Relaxed structures from a DFT study of these cases:
- the reaction Fe(acac)* + Cl* + Hacac(g) → Fe(acac)2* + HCl(g) at a top Fe atom (originally bonded to 5 Cl) on FeCl2(10-14)
- the reaction Fe(acac)2* → Fe vacancy + Fe(acac)2(g) at a top Fe atom (originally bonded to 5 Cl) on FeCl2(10-14)
- the reaction Fe* + 2 Cl* → Fe vacancy + FeCl2(g) at a top Fe atom (originally bonded to 5 Cl) on FeCl2(10-14)
- the reaction Fe* + 2 Cl* + 2 Hacac(g) → Fe vacancy + Fe(acac)2(g) + 2 HCl(g) at a top Fe atom (originally bonded to 5 Cl) on FeCl2(10-14)
- the etch reaction FeCl2(s) + 2 Hacac(g) → Fe(acac)2(g) + 2 HCl(g) of bulk FeCl2 (C2/m)
- a top Fe atom (originally bonded to 5 Cl) carrying 1 acac (the surface has 1 Cl fewer) on FeCl2(10-14)
- a top Fe atom (originally bonded to 5 Cl) carrying 2 acac (the surface has 2 Cl fewer) on FeCl2(10-14)

They can include metastable forms and reference structures, such as a clean host or a free molecule. Learned potentials proposed many of the starting structures, and made any amorphous part.

A slab (C10Cl46Fe24H14O4, net moment 96 μB), relaxed in r2SCAN+rVV10 with the first 18 atoms held:
98
Lattice="12.7054 0 0 4.7494 11.7843 0 0 0 27.5" pbc="T T F"
Cl 12.694 0.236 6
Cl 2.897 2.197 6.006
Cl 5.807 4.163 6.002
Cl 8.714 6.128 6.001
Cl 11.624 8.093 6
Cl 14.535 10.052 6.007
Cl 7.803 0.85 6.391
Cl 10.709 2.814 6.392
Cl 13.62 4.779 6.391
Cl 3.822 6.742 6.392
Cl 6.731 8.708 6.392
Cl 9.64 10.672 6.392
Fe 10.369 0.434 6.54
Fe 13.275 2.403 6.539
Fe 3.48 4.364 6.538
Fe 6.388 6.33 6.539
Fe 9.296 8.295 6.538
Fe 12.207 10.258 6.539
Cl 10.195 0.473 8.929
Fe 7.819 0.952 8.854
Cl 5.415 1.402 8.926
Cl 13.083 2.446 8.927
Fe 10.705 2.921 8.866
Cl 8.321 3.368 8.866
Cl 3.267 4.402 8.915
Fe 13.597 4.894 8.865
Cl 11.218 5.341 8.882
Cl 6.179 6.376 8.908
Fe 3.79 6.845 8.88
Cl 14.13 7.32 8.928
Cl 9.139 8.326 8.908
Fe 6.75 8.805 8.86
Cl 12.029 10.307 8.925
Fe 9.634 10.762 8.853
Cl 7.251 11.217 8.921
Cl 4.325 9.277 8.952
Cl 5.795 3.863 11.291
Cl 8.671 5.804 11.312
Cl 11.62 7.766 11.334
Cl 6.769 8.827 11.319
Cl 7.82 1.037 11.354
Fe 5.371 1.44 11.415
Cl 2.917 1.896 11.396
Cl 10.683 3.004 11.361
Fe 8.224 3.412 11.352
Cl 13.573 4.967 11.374
Fe 11.137 5.393 11.367
Cl 3.794 6.823 11.352
Fe 14.109 7.355 11.437
Fe 4.318 9.23 11.395
Cl 9.626 10.818 11.352
Fe 7.226 11.243 11.443
Cl 14.595 9.719 11.6
Cl 4.864 11.655 11.586
Fe 5.791 3.937 13.655
Fe 8.618 6.041 13.691
Fe 11.606 7.993 13.704
Cl 5.381 1.495 13.81
Fe 2.733 1.893 13.756
Cl 8.171 3.516 13.828
Cl 10.971 5.463 13.836
Cl 4.38 9.073 13.77
Cl 13.906 7.29 13.923
Cl 7.419 11.287 13.934
O 10.873 0.053 14.2
Cl 3.489 4.08 14.224
Fe 14.69 9.819 14.162
Cl 12.298 10.162 14.189
Fe 4.966 11.433 14.157
O 0.697 1.688 14.283
Cl 6.388 6.161 14.325
Cl 9.344 8.22 14.293
H 8.392 0.781 14.822
H 13.531 4.344 14.751
C 10.503 1.012 14.969
C 12.614 2.437 14.998
C 11.292 2.131 15.298
C 9.152 0.912 15.592
C 13.207 3.685 15.56
H 10.795 2.861 15.92
O 15.111 9.659 16.038
H 1.391 3.434 16.144
O 4.942 11.046 16.062
H 9.129 0.016 16.218
H 8.912 1.785 16.191
H 12.501 4.224 16.186
H 7.291 9.653 16.485
H 14.976 6.943 16.574
C 15.74 8.896 16.845
C 5.25 10.085 16.838
C 4.358 9.086 17.256
C 6.673 10.027 17.308
C 14.987 7.704 17.36
H 7.028 11.032 17.54
H 13.95 7.981 17.554
H 4.753 8.352 17.945
H 6.807 9.371 18.166
H 15.44 7.277 18.252

A slab (C10Cl46Fe24H14O4, net moment 96 μB), relaxed in r2SCAN+rVV10 with the first 18 atoms held:
98
Lattice="12.7054 0 0 4.7494 11.7843 0 0 0 27.5" pbc="T T F"
Cl 12.694 0.236 6
Cl 2.897 2.197 6.006
Cl 5.807 4.163 6.002
Cl 8.714 6.128 6.001
Cl 11.624 8.093 6
Cl 14.535 10.052 6.007
Cl 7.803 0.85 6.391
Cl 10.709 2.814 6.392
Cl 13.62 4.779 6.391
Cl 3.822 6.742 6.392
Cl 6.731 8.708 6.392
Cl 9.64 10.672 6.392
Fe 10.369 0.434 6.54
Fe 13.275 2.403 6.539
Fe 3.48 4.364 6.538
Fe 6.388 6.33 6.539
Fe 9.296 8.295 6.538
Fe 12.207 10.258 6.539
Cl 11.224 5.338 8.838
Cl 10.188 0.477 8.924
Fe 7.791 0.952 8.86
Cl 13.087 2.431 8.928
Fe 10.702 2.913 8.86
Cl 8.317 3.368 8.868
Cl 3.289 4.395 8.92
Fe 13.617 4.873 8.854
Cl 6.185 6.376 8.911
Fe 3.808 6.849 8.859
Cl 14.14 7.302 8.898
Cl 9.1 8.343 8.911
Fe 6.716 8.824 8.872
Cl 4.341 9.288 8.948
Cl 12.027 10.308 8.914
Fe 9.624 10.779 8.882
Cl 5.397 1.402 8.953
Cl 7.231 11.243 9.002
Cl 10.692 2.998 11.348
Cl 5.799 3.816 11.345
Cl 13.582 4.93 11.335
Fe 11.146 5.382 11.287
Cl 8.684 5.804 11.276
Cl 3.799 6.865 11.345
Cl 11.632 7.777 11.272
Cl 7.844 1.026 11.352
Fe 8.244 3.409 11.352
Fe 14.067 7.3 11.396
Cl 6.733 8.803 11.358
Fe 4.315 9.226 11.436
Cl 14.578 9.7 11.408
Cl 9.691 10.793 11.356
Fe 5.383 1.418 11.47
Fe 7.252 11.191 11.507
Cl 2.92 1.774 11.691
Cl 4.749 11.606 11.801
Fe 11.663 7.961 13.645
Fe 5.768 3.904 13.736
Cl 11.006 5.506 13.734
Fe 8.632 6.095 13.653
Cl 8.197 3.544 13.837
Fe 14.723 9.864 13.783
Cl 5.526 1.406 13.881
Cl 13.955 7.285 13.853
Cl 4.214 8.992 13.928
Cl 7.335 10.967 13.919
Fe 3.05 1.61 14.232
Cl 6.419 6.209 14.247
Cl 12.458 10.142 14.226
Cl 3.557 4.083 14.286
Cl 9.44 8.245 14.272
Fe 4.935 11.375 14.278
O 1.04 1.688 14.629
O 15.572 11.576 14.683
H 11.346 2.422 14.76
H 8.595 0.912 14.866
H 12.035 3.935 15.318
C 11.915 2.88 15.569
C 13.283 2.299 15.675
C 10.338 0.144 15.849
C 8.984 0.779 15.871
O 3.334 1.476 16.175
O 5.151 11.025 16.188
H 8.274 0.18 16.445
H 9.053 1.756 16.354
H 11.369 2.825 16.509
C 1.3 2.473 16.85
C 15.783 11.777 17.038
C 2.613 2.021 17.062
C 17.106 11.308 17.165
H 13.507 2.976 17.667
H 10.519 0.29 17.942
H 4.025 2.959 18.334
C 3.25 2.192 18.411
C 4.996 11.117 18.527
H 5.986 11.575 18.551
H 3.746 1.263 18.696
H 5.134 10.047 18.7
H 2.536 2.486 19.178
H 17.079 11.528 19.319

A slab (C10Cl46Fe24H14O4, net moment 96 μB), relaxed in r2SCAN+rVV10 with the first 18 atoms held:
98
Lattice="12.7054 0 0 4.7494 11.7843 0 0 0 27.5" pbc="T T F"
Cl 12.694 0.236 6
Cl 2.897 2.197 6.006
Cl 5.807 4.163 6.002
Cl 8.714 6.128 6.001
Cl 11.624 8.093 6
Cl 14.535 10.052 6.007
Cl 7.803 0.85 6.391
Cl 10.709 2.814 6.392
Cl 13.62 4.779 6.391
Cl 3.822 6.742 6.392
Cl 6.731 8.708 6.392
Cl 9.64 10.672 6.392
Fe 10.369 0.434 6.54
Fe 13.275 2.403 6.539
Fe 3.48 4.364 6.538
Fe 6.388 6.33 6.539
Fe 9.296 8.295 6.538
Fe 12.207 10.258 6.539
Cl 11.221 5.355 8.84
Fe 3.81 6.815 8.848
Cl 10.185 0.494 8.927
Fe 7.79 0.958 8.865
Cl 13.077 2.434 8.93
Fe 10.704 2.937 8.855
Cl 8.318 3.379 8.878
Cl 3.288 4.372 8.914
Fe 13.615 4.871 8.859
Cl 6.195 6.371 8.911
Cl 14.142 7.287 8.897
Cl 9.115 8.339 8.913
Fe 6.738 8.817 8.86
Cl 12.029 10.314 8.913
Fe 9.619 10.786 8.886
Cl 5.403 1.404 8.956
Cl 4.333 9.263 8.972
Cl 7.23 11.231 8.979
Cl 5.806 3.814 11.339
Cl 13.576 4.949 11.347
Fe 11.16 5.419 11.293
Cl 8.693 5.823 11.31
Cl 3.789 6.791 11.327
Cl 11.687 7.804 11.28
Cl 6.742 8.813 11.344
Cl 7.839 1.04 11.368
Cl 10.695 3.043 11.353
Fe 8.244 3.421 11.36
Fe 14.143 7.329 11.393
Fe 4.29 9.198 11.435
Cl 14.592 9.748 11.427
Cl 9.699 10.797 11.354
Fe 5.383 1.42 11.481
Fe 7.252 11.198 11.505
Cl 2.924 1.772 11.641
Cl 4.758 11.607 11.778
Fe 5.715 3.93 13.727
Fe 8.587 6.087 13.692
Fe 11.487 8.106 13.654
Cl 8.194 3.545 13.844
Cl 11.013 5.667 13.789
Cl 4.31 8.941 13.828
Fe 14.68 9.731 13.822
Cl 5.46 1.461 13.929
Cl 13.942 7.424 13.897
Cl 7.398 11.006 13.922
H 11.655 3.352 13.983
Cl 3.477 4.151 14.129
Cl 12.297 10.215 14.07
Fe 2.979 1.654 14.198
Fe 4.959 11.311 14.202
Cl 6.38 6.169 14.328
Cl 9.269 8.26 14.328
O 0.927 1.574 14.376
H 11.074 1.778 14.404
C 11.585 2.649 14.811
O 15.465 11.281 14.814
H 8.621 0.972 15.074
C 12.976 2.321 15.211
H 10.999 3.103 15.607
C 10.328 0.033 15.947
C 8.936 0.564 16.034
O 5.2 11.02 16.133
O 2.976 1.822 16.165
H 12.984 11.549 16.283
C 13.538 2.811 16.381
H 8.865 1.333 16.802
C 2.139 2.515 16.818
C 11.166 0.143 17.04
H 12.917 3.429 17.015
C 17.257 11.485 17.108
H 10.752 0.602 17.928
H 3.248 3.923 17.935
C 2.612 3.055 18.135
H 1.56 0.037 18.252
C 5.274 11.529 18.421
H 3.23 2.311 18.637
H 1.792 3.367 18.779
H 5.286 10.52 18.841
H 12.753 0.412 19.137

A molecule (C10FeH14O4, net moment 4 μB), relaxed in r2SCAN+rVV10:
29
C10FeH14O4
Fe 0.001 -0.001 0.001
O 1.48 0.815 0.92
C 1.491 1.965 1.479
C 2.787 2.354 2.128
C 0.398 2.839 1.511
C -0.854 2.58 0.939
C -1.953 3.596 1.037
O -1.153 1.505 0.314
H 3.584 2.336 1.383
H 3.046 1.613 2.887
H 2.742 3.339 2.586
H 0.53 3.786 2.015
H -2.814 3.149 1.537
H -2.278 3.874 0.033
H -1.646 4.489 1.577
O 0.282 -0.588 -1.808
C 0.078 -1.764 -2.27
C 0.385 -1.946 -3.727
C -0.397 -2.839 -1.511
C -0.716 -2.782 -0.148
C -1.219 -4.004 0.561
O -0.611 -1.731 0.574
H -0.217 -1.249 -4.313
H 0.194 -2.961 -4.067
H 1.431 -1.693 -3.91
H -0.529 -3.787 -2.014
H -1.292 -4.866 -0.098
H -2.2 -3.793 0.991
H -0.552 -4.238 1.393
